Relaxed structures: P6/mmm VB2(10-11) on P6/mmm TiB2(10-11)

1 cell of VB2(10-11) on 1 of TiB2(10-11), with [1-210] along [1-210]; the film is strained by +4.7% and +1.4% in the plane and −0.8% along its normal. The learned potential PET-MAD placed the film on the substrate, for up to three pairs of terminations. DFT then relaxed up to 6 Å on each side of the interface, with the rest of the substrate held and the rest of the film rigid, and the same atoms of each slab alone.

The interface (24 B, 6 Ti and 6 V atoms), relaxed in r2SCAN+rVV10:
36
Lattice="3.0264 0 0 -1.5132 4.151 0 0 0 35.84" pbc="T T F"
B 0.002 1.766 6.77
Ti 1.514 0.076 7.073
B 1.515 2.393 7.232
B 1.514 3.48 8.711
Ti 0 1.687 9.076
B 0 4.04 9.381
B 1.513 0.982 10.755
Ti 1.513 3.337 11.078
B 0 1.538 11.417
B 0 2.641 12.772
Ti 1.513 0.839 13.113
B 1.512 3.195 13.445
B -0.001 0.149 14.799
Ti -0.002 2.496 15.146
B 1.511 0.699 15.475
B 1.51 1.81 16.831
Ti 3.022 0.005 17.166
B -0.003 2.366 17.502
B -0.004 3.497 18.83
V 1.508 1.695 19.151
B 1.508 4.073 19.48
B -0.003 1.088 20.769
V -0.004 3.439 21.1
B 1.511 1.668 21.417
B 1.513 2.834 22.712
V 0 1.049 23.031
B 0 3.411 23.358
B 1.513 0.436 24.653
V 1.513 2.805 24.977
B -0.001 1.009 25.296
B -0.002 2.174 26.597
V 1.512 0.388 26.885
B 1.511 2.756 27.256
V -0.003 2.06 28.743
B 1.512 3.88 28.723
B 1.512 0.396 29.13

The slab of P6/mmm TiB2(10-11) alone (12 B and 6 Ti atoms), relaxed in r2SCAN+rVV10:
18
Lattice="3.0264 0 0 -1.5132 4.151 0 0 0 24" pbc="T T F"
B 0.002 1.766 6.675
Ti 1.514 0.076 6.977
B 1.515 2.393 7.137
B 1.514 3.48 8.616
Ti 0 1.687 8.981
B 0 4.04 9.286
B 1.513 0.982 10.659
Ti 1.513 3.337 10.983
B 0 1.538 11.321
B 0 2.641 12.676
Ti 1.513 0.837 13.021
B 1.515 3.196 13.346
B 0.001 0.138 14.724
Ti 0.001 2.488 15.021
B 1.515 0.694 15.417
B 1.513 1.811 16.856
Ti 1.516 4.12 17.046
B 0.003 2.45 17.327

The strained slab of P6/mmm VB2(10-11) alone (12 B and 6 V atoms), relaxed in r2SCAN+rVV10:
18
Lattice="3.0264 0 0 -1.5132 4.151 0 0 0 24" pbc="T T F"
B 0 3.482 6.873
V 1.515 1.786 7.255
B 1.514 4.126 7.254
B -0.001 1.087 8.735
V 0.001 3.457 9.11
B 1.514 1.673 9.411
B 1.512 2.842 10.707
V -0.003 1.061 11.037
B 0 3.42 11.351
B 1.513 0.446 12.646
V 1.513 2.814 12.969
B -0.001 1.019 13.288
B -0.002 2.183 14.59
V 1.512 0.397 14.877
B 1.512 2.765 15.248
V -0.003 2.069 16.736
B 1.512 3.889 16.716
B 1.512 0.406 17.123
